Relaxed crystal structures

GaGe2Te (P-3m1), relaxed in r2SCAN+rVV10:
{"group": "P-3m1", "cell": {"a": 4.034, "c": 14.969}, "sites": [["Ge", "2c", 0, 0, 0.0818], ["Ge", "2d", "1/3", "2/3", 0.1355], ["Ga", "2d", "1/3", "2/3", 0.2975], ["Te", "2d", "1/3", "2/3", 0.6177]]}

In2GaTe3 (P-3m1), relaxed in r2SCAN+rVV10:
{"group": "P-3m1", "cell": {"a": 4.236, "c": 26.246}, "sites": [["Ga", "2c", 0, 0, 0.0461], ["Te", "2d", "1/3", "2/3", 0.0908], ["Te", "2c", 0, 0, 0.2214], ["In", "2d", "1/3", "2/3", 0.2756], ["In", "2d", "1/3", "2/3", 0.3812], ["Te", "2d", "1/3", "2/3", 0.5646]]}
